Relaxed structures from a DFT study of an O vacancy holding one H in amorphous In-Ga-Zn oxide (In:Ga:Zn = 1:3:2)

They can include metastable forms and reference structures, such as a clean host or a free molecule. Learned potentials proposed many of the starting structures, and made any amorphous part.

A periodic cell (Ga36HIn12O95Zn24, charge +1), relaxed in r2SCAN:
168
Lattice="12.9185 0 0 0 12.9185 0 0 0 12.9185" pbc="T T T"
O 2.503 2.259 0.047
O 10.825 11.944 0.176
Ga 10.315 4.849 0.3
O 2.081 5.141 0.37
Zn 4.824 8.74 0.463
O 6.662 3.127 0.634
Zn 6.492 1.277 0.676
O 4.754 10.839 0.696
O 7.15 12.306 0.735
Ga 11.095 1.751 0.898
Zn 7.423 6.432 0.85
O 1.292 7.883 0.903
H 9.31 10.036 1.003
O 0.636 10.797 1.132
O 11.354 3.584 1.203
In 2.702 11.304 1.17
O 11.413 8.038 1.281
In 9.098 12.121 1.303
Ga 12.161 11.925 1.427
O 12.579 0.796 1.503
O 9.133 5.618 1.467
Zn 1.472 1.567 1.63
O 5.692 5.64 1.557
O 7.71 8.254 1.56
O 9.7 1.163 1.94
Ga 5.739 11.986 1.947
Ga 5.715 3.883 2.034
Ga 12.904 7.345 2.089
Zn 10.185 9.25 2.194
O 2.591 0.13 2.304
In 2.213 4.72 2.396
O 4.807 8.316 2.375
O 5.932 0.85 2.585
O 0.973 3.12 2.689
O 4.011 3.469 2.74
Ga 12.253 3.946 2.806
O 0.111 5.646 2.758
Ga 4.974 6.594 2.943
Zn 6.641 9.017 2.918
O 11.486 10.808 2.866
O 2.585 10.215 2.972
Zn 9.299 6.413 3.166
Zn 2.744 8.278 3.285
O 5.871 10.803 3.311
O 8.737 11.472 3.271
O 3.18 6.258 3.442
Zn 0.576 10.295 3.416
O 6.765 3.642 3.535
O 0.62 8.32 3.545
O 9.918 8.12 3.746
Zn 9.997 1.749 3.839
Ga 6.716 1.808 3.969
O 11.028 3.486 4.098
Ga 2.365 12.748 4.114
Ga 10.327 11.525 4.172
O 6.158 6.468 4.338
Zn 4.124 10.383 4.29
Ga 3.75 2.643 4.407
O 11.045 0.205 4.592
Zn 7.325 11.212 4.585
O 0.765 11.914 4.58
O 2.317 1.531 4.792
O 8.302 1.512 4.756
O 8.872 5.357 4.757
O 7.349 9.145 4.845
Ga 7.067 4.931 4.94
O 3.832 12.095 4.937
O 3.879 8.63 5.003
Zn 12.893 7.366 5.076
O 5.312 1.909 5.208
Ga 9.146 8.797 5.255
Ga 10.483 4.686 5.455
Zn 3.109 5.685 5.464
O 3.068 3.84 5.616
O 9.861 10.501 5.637
Ga 12.535 12.891 5.643
O 11.712 6.024 5.851
In 5.767 8.063 5.885
O 6.76 12.198 6.096
Zn 4.801 0.12 6.223
O 1.503 6.632 6.157
O 12.571 8.905 6.314
O 6.258 4.302 6.442
Zn 8.032 0.781 6.529
O 12.728 1.524 6.528
In 1.822 2.403 6.709
O 4.237 6.66 6.727
O 9.474 7.935 6.821
In 2.753 8.162 6.835
O 2.296 10.207 6.971
Ga 5.483 2.75 7.121
O 10.336 3.838 7.073
O 6.956 6.89 7.117
O 9.757 0.298 7.205
Zn 0.256 5.486 7.207
O 3.89 1.629 7.321
Ga 0.519 10.169 7.324
O 12.425 11.755 7.29
O 5.48 9.639 7.358
Ga 6.422 11.204 7.649
In 10.095 11.242 7.639
In 10.854 1.95 7.706
In 11.39 7.885 7.683
O 0.794 3.817 7.843
O 6.859 1.673 7.853
In 5.516 5.731 8.067
O 4.875 12.226 8.127
Ga 8.286 7.504 8.165
O 8.07 11.043 8.418
O 4.91 3.828 8.615
Zn 10.523 5.022 8.635
In 3.823 10.391 8.598
O 1.651 1.405 8.718
O 12.155 6.304 8.719
O 10.65 9.535 8.697
Zn 0.233 0.041 8.752
Ga 3.414 0.621 8.838
O 3.04 8.431 8.942
O 9.085 6.137 9.133
O 0.313 9.403 9.072
O 12.026 1.521 9.4
O 9.309 2.176 9.443
Ga 0.414 2.904 9.417
O 2.572 11.915 9.405
Ga 7.583 1.575 9.556
O 7.734 8.403 9.667
O 5.432 6.828 9.857
O 11.539 3.999 9.964
Ga 1.607 8.461 10.061
Ga 11.705 10.174 10.085
O 10.292 11.642 10.069
Ga 8.477 11.399 10.195
Ga 4.904 3.141 10.283
Ga 6.004 8.555 10.292
O 5.243 10.261 10.27
O 3.949 1.548 10.375
O 12.813 11.771 10.472
O 7.369 12.891 10.476
Zn 12.706 5.54 10.637
O 6.709 2.834 10.688
Ga 10.4 2.807 10.765
O 1.119 3.909 10.785
Zn 8.263 6.715 10.764
Ga 1.664 11.445 10.922
O 1.188 6.934 10.995
Zn 11.274 12.784 11.303
O 4.169 4.269 11.507
O 1.881 9.707 11.454
Zn 5.048 6.07 11.619
O 11.837 9.099 11.592
O 7.912 10.612 11.756
In 5.979 11.622 11.762
O 10.998 1.605 12.001
Ga 2.423 3.838 12.03
O 9.307 3.819 12.002
Ga 7.457 3.859 12.043
O 7.055 5.644 11.955
Ga 3.445 0.971 12.093
O 9.171 7.77 12.134
O 11.434 5.945 12.216
O 6.324 8.449 12.162
O 2.36 12.419 12.29
O 3.868 7.352 12.443
Ga 10.957 7.709 12.416
O 5.076 0.417 12.609
Ga 2.155 6.852 12.576
Ga 8.002 9.049 12.765
Zn 0.436 9.348 12.792

A periodic cell (Ga36HIn12O95Zn24, charge +1), relaxed in HSE06:
168
Lattice="12.9185 0 0 0 12.9185 0 0 0 12.9185" pbc="T T T"
O 2.512 2.25 0.027
O 10.822 11.953 0.202
Ga 10.312 4.848 0.302
O 2.093 5.133 0.365
Zn 4.824 8.728 0.465
O 6.65 3.126 0.633
Zn 6.472 1.272 0.674
O 4.749 10.853 0.706
O 7.162 12.304 0.735
Ga 11.096 1.749 0.892
Zn 7.426 6.433 0.851
O 1.276 7.872 0.885
H 9.308 10.057 1.012
O 0.642 10.81 1.131
O 11.349 3.582 1.203
In 2.704 11.32 1.179
O 11.416 8.037 1.286
In 9.097 12.123 1.322
Ga 12.165 11.929 1.438
O 12.58 0.798 1.493
O 9.142 5.631 1.467
O 7.688 8.272 1.534
Zn 1.474 1.57 1.617
O 5.704 5.64 1.58
O 9.712 1.156 1.938
Ga 5.76 11.97 1.943
Ga 5.716 3.884 2.038
Ga 12.909 7.343 2.086
Zn 10.194 9.251 2.204
O 2.582 0.13 2.312
In 2.218 4.722 2.384
O 4.809 8.305 2.381
O 5.939 0.835 2.581
O 0.983 3.129 2.676
O 4.013 3.476 2.747
O 0.117 5.64 2.733
Ga 12.262 3.943 2.797
Zn 6.642 9.007 2.926
O 11.495 10.814 2.875
Ga 4.974 6.589 2.955
O 2.59 10.209 2.96
Zn 9.303 6.396 3.183
Zn 2.751 8.275 3.303
O 5.882 10.8 3.312
O 8.75 11.477 3.283
O 3.182 6.246 3.441
Zn 0.59 10.295 3.413
O 6.761 3.637 3.536
O 0.623 8.312 3.543
Zn 9.997 1.736 3.838
O 9.89 8.12 3.751
Ga 6.71 1.805 3.964
O 11.038 3.479 4.086
Ga 2.364 12.76 4.122
Ga 10.335 11.517 4.182
O 6.156 6.464 4.348
Zn 4.123 10.388 4.275
Ga 3.749 2.655 4.416
O 11.045 0.193 4.61
Zn 7.33 11.2 4.59
O 0.768 11.923 4.578
O 8.293 1.506 4.748
O 2.325 1.537 4.802
O 8.876 5.33 4.761
Ga 7.066 4.925 4.941
O 7.347 9.136 4.857
O 3.817 12.09 4.946
O 3.886 8.636 5.016
Zn 12.9 7.374 5.094
O 5.311 1.911 5.2
Ga 9.143 8.792 5.267
Ga 10.495 4.664 5.45
Zn 3.097 5.69 5.477
O 3.05 3.844 5.615
O 9.857 10.497 5.644
Ga 12.542 12.889 5.649
O 11.726 5.996 5.822
In 5.764 8.064 5.894
O 6.765 12.192 6.102
Zn 4.804 0.123 6.215
O 1.509 6.655 6.181
O 12.555 8.903 6.329
O 6.253 4.3 6.438
Zn 8.035 0.782 6.526
O 12.733 1.52 6.531
In 1.822 2.406 6.708
O 4.238 6.665 6.733
O 9.476 7.932 6.834
In 2.768 8.166 6.849
O 2.285 10.192 6.986
Ga 5.494 2.751 7.129
O 10.349 3.82 7.068
O 6.943 6.89 7.116
O 9.761 0.3 7.22
Zn 0.244 5.489 7.204
O 3.904 1.639 7.321
Ga 0.511 10.163 7.333
O 12.436 11.755 7.288
O 5.477 9.642 7.364
In 10.082 11.248 7.636
In 10.862 1.944 7.707
In 11.383 7.905 7.701
Ga 6.419 11.204 7.653
O 0.805 3.821 7.838
O 6.869 1.68 7.857
In 5.509 5.734 8.062
O 4.869 12.224 8.12
Ga 8.279 7.481 8.162
O 8.068 11.053 8.422
O 4.933 3.836 8.617
Zn 10.507 5.013 8.633
In 3.821 10.4 8.597
Zn 0.235 0.05 8.75
O 1.661 1.407 8.7
O 12.125 6.31 8.703
O 10.663 9.564 8.688
Ga 3.418 0.625 8.829
O 3.038 8.45 8.946
O 9.057 6.113 9.131
O 0.306 9.397 9.076
O 12.039 1.539 9.385
Ga 0.422 2.912 9.406
O 2.582 11.92 9.411
O 9.313 2.177 9.451
Ga 7.589 1.581 9.56
O 7.727 8.393 9.653
O 5.428 6.836 9.84
O 11.531 4.003 9.968
Ga 1.606 8.465 10.061
Ga 11.705 10.182 10.092
O 10.289 11.633 10.092
Ga 8.477 11.408 10.197
Ga 4.908 3.14 10.279
Ga 6.002 8.561 10.276
O 5.248 10.27 10.261
O 3.948 1.554 10.364
O 12.817 11.776 10.47
O 7.373 12.895 10.472
Zn 12.695 5.54 10.641
O 6.709 2.833 10.693
Ga 10.4 2.811 10.769
O 1.116 3.903 10.783
Zn 8.257 6.72 10.764
Ga 1.667 11.449 10.919
O 1.194 6.932 10.984
Zn 11.269 12.771 11.325
O 1.87 9.713 11.445
O 4.16 4.269 11.486
Zn 5.04 6.076 11.598
O 11.832 9.102 11.595
O 7.893 10.609 11.744
In 5.982 11.621 11.752
O 10.998 1.607 11.997
Ga 2.425 3.833 12.021
O 9.303 3.813 12.012
Ga 7.454 3.858 12.048
O 7.053 5.64 11.956
Ga 3.451 0.962 12.076
O 9.17 7.787 12.125
O 6.31 8.452 12.142
O 11.416 5.955 12.217
O 2.374 12.411 12.288
O 3.859 7.342 12.448
Ga 10.949 7.719 12.425
O 5.086 0.41 12.572
Ga 2.15 6.844 12.569
Ga 7.984 9.048 12.745
Zn 0.439 9.355 12.792

A periodic cell (Ga36HIn12O95Zn24, net moment 1 μB), relaxed in r2SCAN:
168
Lattice="12.9185 0 0 0 12.9185 0 0 0 12.9185" pbc="T T T"
Ga 8.019 9.21 0.004
O 2.659 2.217 0.085
Ga 10.304 4.867 0.309
O 10.65 12.018 0.255
O 2.105 5.109 0.365
Zn 4.746 8.749 0.442
Zn 6.769 1.253 0.621
O 6.561 3.13 0.561
O 4.505 10.742 0.695
Zn 7.419 6.492 0.797
O 7.09 11.26 0.842
Ga 11.126 1.779 0.907
O 1.307 7.87 0.9
H 9.408 9.934 0.893
O 0.532 10.823 1.01
O 11.391 3.623 1.185
In 2.561 11.282 1.213
O 11.425 8.04 1.281
In 8.825 12.43 1.254
Ga 12.054 11.914 1.42
O 12.592 0.769 1.469
O 5.676 5.643 1.535
O 9.101 5.604 1.468
Zn 1.487 1.543 1.601
O 7.673 8.22 1.66
Ga 5.634 11.854 1.831
O 9.756 1.304 2.022
Ga 5.701 3.884 2
Ga 12.908 7.343 2.085
Zn 10.173 9.268 2.185
O 2.595 0.127 2.339
In 2.222 4.704 2.392
O 4.712 8.299 2.368
O 6.234 0.676 2.475
O 0.971 3.104 2.654
O 4.011 3.448 2.74
Ga 12.265 3.961 2.8
O 0.14 5.647 2.763
Ga 4.965 6.587 2.925
Zn 6.539 9.084 2.881
O 11.491 10.807 2.894
O 2.456 10.234 3.047
Zn 9.222 6.479 3.134
O 8.725 11.557 3.21
Zn 2.737 8.289 3.268
O 5.709 10.814 3.352
O 6.763 3.61 3.491
O 3.175 6.231 3.453
Zn 0.493 10.282 3.535
O 0.597 8.304 3.554
O 9.918 8.144 3.746
Ga 6.75 1.765 3.913
Zn 10.027 1.822 3.903
O 11.066 3.541 4.127
Ga 10.294 11.587 4.126
Ga 2.322 12.765 4.146
O 6.135 6.441 4.33
Ga 3.757 2.64 4.414
Zn 4.023 10.395 4.364
Zn 7.269 11.258 4.472
O 11.041 0.239 4.612
O 0.729 11.935 4.629
O 8.855 5.367 4.733
O 2.298 1.561 4.804
O 8.314 1.57 4.78
O 7.318 9.184 4.827
Ga 7.057 4.9 4.907
O 3.849 8.608 5.01
O 3.727 12.09 5.047
O 5.321 1.85 5.13
Zn 12.898 7.354 5.083
Ga 9.114 8.847 5.226
Ga 10.466 4.733 5.461
Zn 3.122 5.673 5.454
O 9.868 10.536 5.59
Ga 12.514 0.002 5.685
O 3.134 3.828 5.664
O 11.686 6.071 5.898
In 5.762 8.054 5.86
O 6.758 12.21 6.046
Zn 4.823 0.12 6.215
O 1.5 6.601 6.156
O 12.592 8.914 6.319
O 6.253 4.279 6.416
Zn 8.046 0.773 6.518
O 12.743 1.557 6.553
In 1.856 2.401 6.744
O 4.235 6.652 6.733
O 9.443 7.978 6.796
In 2.738 8.142 6.837
O 2.303 10.193 6.977
Ga 5.502 2.744 7.125
O 10.346 3.864 7.076
O 6.948 6.863 7.092
O 9.779 0.322 7.203
Zn 0.261 5.492 7.242
O 3.934 1.619 7.341
O 5.48 9.636 7.323
Ga 0.528 10.18 7.34
O 12.443 11.776 7.325
In 11.364 7.879 7.647
Ga 6.439 11.191 7.591
In 10.134 11.253 7.587
In 10.869 1.975 7.722
O 6.885 1.676 7.847
O 0.845 3.833 7.877
In 5.509 5.734 8.077
Ga 8.272 7.493 8.137
O 4.898 12.204 8.128
O 8.101 11.066 8.333
O 4.925 3.82 8.619
Zn 10.535 5.035 8.65
In 3.837 10.369 8.594
O 12.16 6.331 8.727
O 10.67 9.551 8.667
Zn 0.261 0.045 8.823
O 1.711 1.408 8.758
Ga 3.471 0.592 8.873
O 3.029 8.41 8.937
O 9.107 6.163 9.131
O 0.327 9.433 9.087
O 12.061 1.55 9.399
O 9.341 2.193 9.443
Ga 0.449 2.911 9.442
O 2.588 11.897 9.417
Ga 7.616 1.578 9.551
O 7.726 8.388 9.631
O 5.434 6.832 9.868
O 11.553 4.019 9.979
O 10.348 11.691 10.01
Ga 1.608 8.466 10.067
Ga 11.713 10.193 10.07
Ga 8.529 11.438 10.102
Ga 4.944 3.113 10.282
Ga 6.04 8.542 10.35
O 5.222 10.217 10.268
O 4.097 1.454 10.438
O 12.835 11.786 10.533
O 7.398 12.893 10.451
O 6.754 2.856 10.661
Zn 12.691 5.553 10.666
Ga 10.425 2.81 10.78
O 1.125 3.876 10.844
Zn 8.304 6.783 10.774
O 1.178 6.933 10.999
Ga 1.698 11.455 10.962
Zn 11.238 12.746 11.381
O 4.181 4.246 11.477
O 1.877 9.7 11.462
O 7.987 10.505 11.531
Zn 5.055 6.038 11.612
O 11.79 9.1 11.573
In 6.076 11.451 11.773
O 7.062 5.66 11.929
O 11.05 1.617 12.007
Ga 2.467 3.78 12.049
O 9.317 3.811 12.015
Ga 7.467 3.877 12.041
Ga 3.636 0.895 12.187
O 11.391 5.979 12.205
O 9.09 7.784 12.231
O 6.338 8.549 12.23
O 2.426 12.441 12.305
O 3.869 7.32 12.415
Ga 10.885 7.741 12.431
Ga 2.158 6.823 12.572
O 5.259 0.248 12.784
Zn 0.405 9.305 12.763

A periodic cell (Ga36HIn12O95Zn24, net moment 1 μB), relaxed in HSE06:
168
Lattice="12.9185 0 0 0 12.9185 0 0 0 12.9185" pbc="T T T"
O 2.655 2.212 0.062
Ga 10.306 4.867 0.31
O 10.657 12.017 0.267
O 2.115 5.106 0.361
Zn 4.749 8.757 0.451
Zn 6.742 1.242 0.618
O 6.56 3.127 0.568
O 4.499 10.759 0.734
Zn 7.427 6.49 0.805
O 7.094 11.279 0.819
Ga 11.125 1.777 0.899
O 1.287 7.861 0.882
H 9.403 9.948 0.885
O 0.543 10.833 1.015
O 11.386 3.619 1.186
In 2.562 11.302 1.227
O 11.424 8.038 1.284
In 8.836 12.421 1.257
Ga 12.061 11.916 1.425
O 12.589 0.77 1.457
O 9.114 5.614 1.469
Zn 1.484 1.549 1.591
O 5.688 5.64 1.559
O 7.667 8.234 1.64
Ga 5.658 11.827 1.846
O 9.764 1.292 2.014
Ga 5.699 3.881 2.003
Ga 12.908 7.341 2.082
Zn 10.165 9.257 2.187
O 2.572 0.13 2.352
In 2.222 4.707 2.383
O 4.718 8.287 2.38
O 6.208 0.661 2.471
O 0.978 3.115 2.647
O 4.008 3.456 2.744
O 0.14 5.641 2.739
Ga 12.27 3.958 2.794
Ga 4.962 6.578 2.938
Zn 6.548 9.055 2.904
O 11.498 10.808 2.894
O 2.46 10.228 3.044
Zn 9.232 6.45 3.157
O 8.734 11.548 3.207
Zn 2.745 8.287 3.285
O 5.733 10.797 3.364
O 6.754 3.6 3.492
O 3.174 6.22 3.454
Zn 0.502 10.28 3.53
O 0.598 8.294 3.552
O 9.895 8.137 3.751
Ga 6.735 1.754 3.903
Zn 10.021 1.807 3.894
O 11.07 3.533 4.115
Ga 10.299 11.574 4.125
Ga 2.318 12.77 4.157
O 6.13 6.436 4.342
Ga 3.752 2.648 4.419
Zn 4.028 10.398 4.351
Zn 7.285 11.241 4.486
O 11.034 0.221 4.625
O 0.727 11.94 4.63
O 8.855 5.336 4.742
O 2.304 1.561 4.817
O 8.3 1.553 4.762
O 7.322 9.165 4.848
Ga 7.051 4.89 4.907
O 3.858 8.611 5.026
O 3.72 12.086 5.048
O 5.312 1.85 5.116
Zn 12.905 7.361 5.099
Ga 9.117 8.834 5.241
Ga 10.477 4.711 5.459
Zn 3.111 5.681 5.47
O 9.86 10.53 5.592
Ga 12.513 -0.001 5.686
O 3.101 3.833 5.65
O 11.698 6.045 5.873
In 5.761 8.053 5.874
O 6.764 12.206 6.052
Zn 4.823 0.127 6.204
O 1.506 6.629 6.182
O 12.576 8.915 6.329
O 6.242 4.277 6.411
Zn 8.049 0.778 6.513
O 12.74 1.552 6.552
In 1.85 2.405 6.738
O 4.234 6.657 6.746
O 9.449 7.966 6.811
In 2.755 8.151 6.853
O 2.292 10.182 6.995
Ga 5.514 2.751 7.141
O 10.358 3.848 7.074
O 6.934 6.865 7.103
O 9.782 0.326 7.216
Zn 0.251 5.495 7.236
O 3.949 1.637 7.34
O 5.477 9.644 7.328
Ga 0.52 10.175 7.346
O 12.446 11.774 7.32
Ga 6.437 11.195 7.593
In 10.126 11.259 7.577
In 10.875 1.97 7.725
In 11.362 7.898 7.662
O 6.899 1.687 7.851
O 0.848 3.836 7.869
In 5.5 5.746 8.085
Ga 8.269 7.472 8.141
O 4.894 12.207 8.118
O 8.102 11.071 8.33
O 4.955 3.835 8.63
Zn 10.521 5.027 8.65
In 3.841 10.382 8.598
O 1.716 1.407 8.728
O 12.133 6.336 8.711
O 10.684 9.578 8.654
Zn 0.261 0.053 8.815
Ga 3.473 0.601 8.859
O 3.032 8.433 8.943
O 9.08 6.139 9.134
O 0.321 9.423 9.088
O 12.073 1.566 9.387
O 9.348 2.2 9.449
Ga 0.457 2.919 9.43
O 2.603 11.905 9.425
Ga 7.627 1.586 9.554
O 7.722 8.379 9.623
O 5.433 6.847 9.865
O 11.55 4.023 9.985
O 10.351 11.682 10.024
Ga 1.609 8.47 10.066
Ga 11.716 10.199 10.072
Ga 8.536 11.437 10.096
Ga 4.95 3.117 10.285
Ga 6.044 8.557 10.346
O 5.234 10.234 10.266
O 4.08 1.473 10.42
O 7.414 12.895 10.437
O 12.841 11.789 10.523
O 6.754 2.85 10.671
Zn 12.684 5.557 10.669
Ga 10.426 2.817 10.785
O 1.131 3.873 10.835
Zn 8.294 6.783 10.777
O 1.191 6.931 10.988
Ga 1.7 11.46 10.958
Zn 11.238 12.739 11.393
O 4.176 4.251 11.467
O 1.868 9.706 11.451
O 7.977 10.503 11.516
Zn 5.05 6.051 11.605
O 11.789 9.101 11.571
In 6.095 11.477 11.752
O 7.061 5.653 11.937
O 11.046 1.617 12.002
Ga 2.468 3.781 12.042
O 9.314 3.811 12.022
Ga 7.465 3.873 12.05
Ga 3.627 0.892 12.162
O 11.38 5.988 12.208
O 9.092 7.796 12.221
O 6.33 8.554 12.221
O 2.427 12.435 12.305
O 3.864 7.319 12.432
Ga 10.882 7.75 12.438
Ga 2.156 6.821 12.568
O 5.258 0.255 12.719
Zn 0.408 9.316 12.762
Ga 8.009 9.211 12.907

A periodic cell (Ga36HIn12O95Zn24, charge -1), relaxed in r2SCAN:
168
Lattice="12.9185 0 0 0 12.9185 0 0 0 12.9185" pbc="T T T"
O 2.714 2.22 0.099
Ga 7.972 9.252 0.101
O 10.665 11.972 0.242
Ga 10.285 4.873 0.304
O 2.116 5.1 0.363
Zn 4.717 8.768 0.417
O 6.5 3.076 0.528
Zn 6.909 1.207 0.617
Zn 7.384 6.48 0.738
O 4.442 10.721 0.705
Ga 11.196 1.801 0.906
O 1.313 7.864 0.899
H 9.416 9.891 0.91
O 7.043 10.969 0.868
O 0.524 10.799 1.037
In 8.793 12.536 1.132
O 11.422 3.657 1.162
In 2.537 11.291 1.238
O 11.44 8.062 1.282
O 12.67 0.757 1.383
O 9.065 5.585 1.449
Ga 12.056 11.928 1.41
O 5.642 5.606 1.51
Zn 1.527 1.556 1.602
O 7.688 8.106 1.764
Ga 5.646 11.825 1.787
Ga 5.679 3.843 1.977
O 9.945 1.269 2.096
Ga 12.914 7.351 2.088
Zn 10.22 9.321 2.208
O 4.691 8.285 2.349
O 2.6 0.132 2.367
In 2.219 4.706 2.395
O 6.14 0.658 2.494
O 0.961 3.108 2.653
O 3.991 3.44 2.752
Ga 12.259 3.982 2.798
O 0.153 5.658 2.768
Ga 4.965 6.574 2.899
Zn 6.515 9.102 2.851
O 11.497 10.85 2.909
Zn 9.086 6.616 3.049
O 2.445 10.247 3.083
O 8.712 11.605 3.149
Zn 2.751 8.303 3.267
O 5.683 10.815 3.35
O 6.742 3.584 3.473
O 3.175 6.229 3.457
Zn 0.483 10.296 3.544
O 0.597 8.314 3.555
O 9.942 8.181 3.753
Ga 6.731 1.729 3.894
Zn 10.045 1.858 3.924
O 11.076 3.586 4.14
Ga 10.259 11.655 4.09
Ga 2.324 12.768 4.168
O 6.118 6.428 4.318
Ga 3.757 2.64 4.427
Zn 4.024 10.41 4.377
Zn 7.27 11.282 4.417
O 0.725 11.946 4.646
O 11.024 0.261 4.68
O 8.834 5.416 4.682
O 2.296 1.568 4.822
O 8.306 1.579 4.764
O 7.315 9.197 4.823
Ga 7.057 4.888 4.873
O 3.853 8.613 5.014
Zn 12.903 7.371 5.086
O 3.701 12.084 5.103
O 5.321 1.855 5.153
Ga 9.113 8.883 5.217
Ga 10.437 4.794 5.436
Zn 3.129 5.675 5.449
O 9.856 10.58 5.562
Ga 12.516 0.006 5.706
O 3.149 3.829 5.688
In 5.772 8.05 5.843
O 11.676 6.107 5.913
O 6.763 12.204 6.026
Zn 4.832 0.117 6.232
O 1.504 6.605 6.158
O 12.599 8.928 6.324
O 6.268 4.284 6.403
Zn 8.047 0.773 6.495
O 12.75 1.565 6.571
O 4.241 6.65 6.733
In 1.868 2.398 6.767
O 9.436 8.012 6.792
In 2.751 8.144 6.843
O 2.312 10.191 7.001
Ga 5.509 2.746 7.106
O 10.337 3.894 7.051
O 6.954 6.873 7.093
O 9.758 0.336 7.243
Zn 0.264 5.498 7.244
O 5.483 9.626 7.321
O 12.448 11.78 7.341
O 3.934 1.611 7.363
Ga 0.537 10.184 7.354
In 11.357 7.879 7.636
Ga 6.453 11.178 7.566
In 10.143 11.258 7.562
In 10.858 1.999 7.706
O 6.89 1.678 7.826
O 0.856 3.843 7.89
In 5.523 5.733 8.072
Ga 8.273 7.515 8.137
O 4.922 12.189 8.138
O 8.117 11.018 8.3
O 4.936 3.816 8.607
Zn 10.534 5.041 8.643
In 3.865 10.355 8.62
O 12.164 6.339 8.726
O 10.682 9.559 8.654
Zn 0.242 0.059 8.842
O 1.711 1.403 8.784
Ga 3.477 0.582 8.893
O 3.03 8.402 8.948
O 9.126 6.193 9.131
O 0.33 9.436 9.096
O 12.048 1.575 9.389
O 9.34 2.213 9.434
O 2.618 11.886 9.441
Ga 7.625 1.56 9.529
Ga 0.444 2.921 9.452
O 7.731 8.389 9.641
O 5.441 6.829 9.863
O 11.547 4.032 9.984
O 10.353 11.689 10.005
Ga 1.607 8.468 10.075
Ga 11.712 10.199 10.069
Ga 8.535 11.398 10.074
Ga 4.956 3.1 10.271
O 5.223 10.185 10.315
Ga 6.06 8.523 10.391
O 7.389 12.853 10.373
O 4.118 1.438 10.456
O 12.841 11.794 10.532
O 6.761 2.835 10.639
Zn 12.666 5.571 10.675
Ga 10.429 2.802 10.781
Zn 8.325 6.795 10.789
O 1.115 3.866 10.867
O 1.171 6.93 11
Ga 1.703 11.464 10.977
O 4.175 4.247 11.444
Zn 11.224 12.727 11.407
O 1.866 9.703 11.469
O 7.995 10.476 11.51
Zn 5.057 6.028 11.603
O 11.78 9.098 11.568
In 6.127 11.455 11.771
O 7.062 5.618 11.894
O 11.076 1.617 12.005
Ga 2.48 3.767 12.048
Ga 7.46 3.832 12.047
O 9.314 3.793 12.016
Ga 3.677 0.872 12.216
O 11.356 6.004 12.197
O 9.053 7.803 12.272
O 6.354 8.463 12.275
O 2.412 12.461 12.321
O 3.863 7.317 12.39
Ga 10.848 7.767 12.449
Ga 2.157 6.814 12.569
O 5.289 0.196 12.819
Zn 0.393 9.3 12.767
